Relaxed crystal structures

LaNi2As2 (P4/nmm), relaxed in r2SCAN:
{"group": "P4/nmm", "origin": 2, "cell": {"a": 4.246, "c": 9.446}, "sites": [["La", "2c", 0.25, 0.25, 0.2469], ["Ni", "2a", 0.75, 0.25, 0], ["Ni", "2c", 0.25, 0.25, 0.615], ["As", "2b", 0.75, 0.25, 0.5], ["As", "2c", 0.25, 0.25, 0.8721]]}

UNi2Si2 (I4/mmm), relaxed in r2SCAN:
{"group": "I4/mmm", "cell": {"a": 4.009, "c": 9.295}, "sites": [["U", "2a", 0, 0, 0], ["Ni", "4d", 0, 0.5, 0.25], ["Si", "4e", 0, 0, 0.3719]]}

LaNi2Sb2 (P4/nmm), relaxed in r2SCAN:
{"group": "P4/nmm", "origin": 2, "cell": {"a": 4.499, "c": 10.002}, "sites": [["La", "2c", 0.25, 0.25, 0.2382], ["Ni", "2a", 0.75, 0.25, 0], ["Ni", "2c", 0.25, 0.25, 0.6207], ["Sb", "2b", 0.75, 0.25, 0.5], ["Sb", "2c", 0.25, 0.25, 0.8744]]}

Ni2SbTe2 (P63/mmc), relaxed in r2SCAN:
{"group": "P6_3/mmc", "cell": {"a": 3.894, "c": 16.556}, "sites": [["Ni", "4e", 0, 0, 0.1703], ["Sb", "2c", "1/3", "2/3", 0.25], ["Te", "4f", "2/3", "1/3", 0.0967]]}

Ni2OsIr2 (C2/m), relaxed in r2SCAN:
{"group": "I2/m", "cell": {"a": 5.872, "b": 3.695, "c": 5.882, "beta": 91.79}, "sites": [["Os", "2a", 0, 0, 0], ["Ni", "4i", 0.2034, 0, 0.3941], ["Ir", "4i", 0.5964, 0, 0.2008]]}

ReNi2Ir2 (C2/m), relaxed in r2SCAN:
{"group": "I2/m", "cell": {"a": 5.927, "b": 3.7, "c": 5.86, "beta": 91.43}, "sites": [["Re", "2a", 0, 0, 0], ["Ni", "4i", 0.2052, 0, 0.3909], ["Ir", "4i", 0.5965, 0, 0.2023]]}

Ni2Ir2Pt (I4/mmm), relaxed in r2SCAN:
{"group": "I4/mmm", "cell": {"a": 2.698, "c": 17.956}, "sites": [["Pt", "2a", 0, 0, 0], ["Ni", "4e", 0, 0, 0.3993], ["Ir", "4e", 0, 0, 0.1973]]}

Ni2Rh2Pt (I4/mmm), relaxed in r2SCAN:
{"group": "I4/mmm", "cell": {"a": 2.683, "c": 17.981}, "sites": [["Pt", "2a", 0, 0, 0], ["Ni", "4e", 0, 0, 0.3989], ["Rh", "4e", 0, 0, 0.1967]]}

Ni2RhPt2 (I4mm), relaxed in r2SCAN:
{"group": "I4mm", "cell": {"a": 2.698, "c": 18.276}, "sites": [["Rh", "2a", 0, 0, 0], ["Ni", "2a", 0, 0, 0.593], ["Pt", "2a", 0, 0, 0.1928], ["Ni", "2a", 0, 0, 0.791], ["Pt", "2a", 0, 0, 0.389]]}

Ni2RhPd2 (I4mm), relaxed in r2SCAN:
{"group": "I4mm", "cell": {"a": 2.687, "c": 18.216}, "sites": [["Rh", "2a", 0, 0, 0], ["Ni", "2a", 0, 0, 0.5917], ["Pd", "2a", 0, 0, 0.1922], ["Ni", "2a", 0, 0, 0.7903], ["Pd", "2a", 0, 0, 0.3879]]}

Ni2IrPt2 (I4mm), relaxed in r2SCAN:
{"group": "I4mm", "cell": {"a": 2.713, "c": 18.114}, "sites": [["Ir", "2a", 0, 0, 0], ["Ni", "2a", 0, 0, 0.5931], ["Pt", "2a", 0, 0, 0.1936], ["Ni", "2a", 0, 0, 0.7916], ["Pt", "2a", 0, 0, 0.3895]]}

Ni2RhPt2 (P4mm), relaxed in r2SCAN:
{"group": "P4mm", "cell": {"a": 2.704, "c": 18.11}, "sites": [["Rh", "1a", 0, 0, 0], ["Rh", "1b", 0.5, 0.5, 0.1024], ["Ni", "1a", 0, 0, 0.1975], ["Pt", "1b", 0.5, 0.5, 0.2968], ["Ni", "1a", 0, 0, 0.3957], ["Pt", "1b", 0.5, 0.5, 0.4942], ["Ni", "1a", 0, 0, 0.5934], ["Pt", "1b", 0.5, 0.5, 0.6927], ["Ni", "1a", 0, 0, 0.7911], ["Pt", "1b", 0.5, 0.5, 0.8898]]}

Ni2RhPt2 (P4/m), relaxed in r2SCAN:
{"group": "P4/m", "cell": {"a": 6.021, "c": 3.682}, "sites": [["Rh", "1a", 0, 0, 0], ["Rh", "1d", 0.5, 0.5, 0.5], ["Ni", "4j", 0.3961, 0.2052, 0], ["Pt", "4k", 0.8963, 0.6928, 0.5]]}
